Relaxed crystal structures

BaRh2Pb2 (I4/mmm), relaxed in PBE:
{"group": "I4/mmm", "cell": {"a": 4.595, "c": 12.425}, "sites": [["Ba", "2a", 0, 0, 0], ["Rh", "4d", 0, 0.5, 0.25], ["Pb", "4e", 0, 0, 0.3641]]}

BaRhPb (P4/nmm), relaxed in PBE:
{"group": "P4/nmm", "origin": 1, "cell": {"a": 4.801, "c": 8.009}, "sites": [["Ba", "2c", 0, 0.5, 0.698], ["Rh", "2a", 0, 0, 0], ["Pb", "2c", 0, 0.5, 0.1775]]}

Ba3Rh4Pb4 (I4/mmm), relaxed in PBE:
{"group": "I4/mmm", "cell": {"a": 4.659, "c": 29.092}, "sites": [["Ba", "2a", 0, 0, 0], ["Ba", "4e", 0, 0, 0.3065], ["Rh", "8g", 0, 0.5, 0.1063], ["Pb", "4e", 0, 0, 0.4425], ["Pb", "4e", 0, 0, 0.1571]]}

BaRhPb (Pnma), relaxed in PBE:
{"group": "Pnma", "cell": {"a": 7.998, "b": 4.791, "c": 8.574}, "sites": [["Ba", "4c", 0.0331, 0.25, 0.6762], ["Rh", "4c", 0.2942, 0.25, 0.3824], ["Pb", "4c", 0.149, 0.25, 0.069]]}

CsRh4Pb4 (I4/m), relaxed in PBE:
{"group": "I4/m", "cell": {"a": 10.743, "c": 4.342}, "sites": [["Cs", "2b", 0, 0, 0.5], ["Rh", "8h", 0.2831, 0.182, 0], ["Pb", "8h", 0.0638, 0.3181, 0]]}

Sr3Rh4Pb4 (I4/mmm), relaxed in PBE:
{"group": "I4/mmm", "cell": {"a": 4.592, "c": 27.417}, "sites": [["Sr", "2a", 0, 0, 0], ["Sr", "4e", 0, 0, 0.3047], ["Rh", "8g", 0, 0.5, 0.1104], ["Pb", "4e", 0, 0, 0.4424], ["Pb", "4e", 0, 0, 0.1669]]}

Ra3Rh4Pb4 (I4/mmm), relaxed in PBE:
{"group": "I4/mmm", "cell": {"a": 4.743, "c": 29.674}, "sites": [["Ra", "2a", 0, 0, 0], ["Ra", "4e", 0, 0, 0.3077], ["Rh", "8g", 0, 0.5, 0.1043], ["Pb", "4e", 0, 0, 0.4417], ["Pb", "4e", 0, 0, 0.1521]]}

Rh3Pb2S2 (R-3m), relaxed in PBE:
{"group": "R-3m", "cell": {"a": 5.795, "c": 14.118}, "sites": [["Pb", "3a", 0, 0, 0], ["Pb", "3b", 0, 0, 0.5], ["Rh", "9d", 0.5, 0, 0.5], ["S", "6c", 0, 0, 0.2813]]}
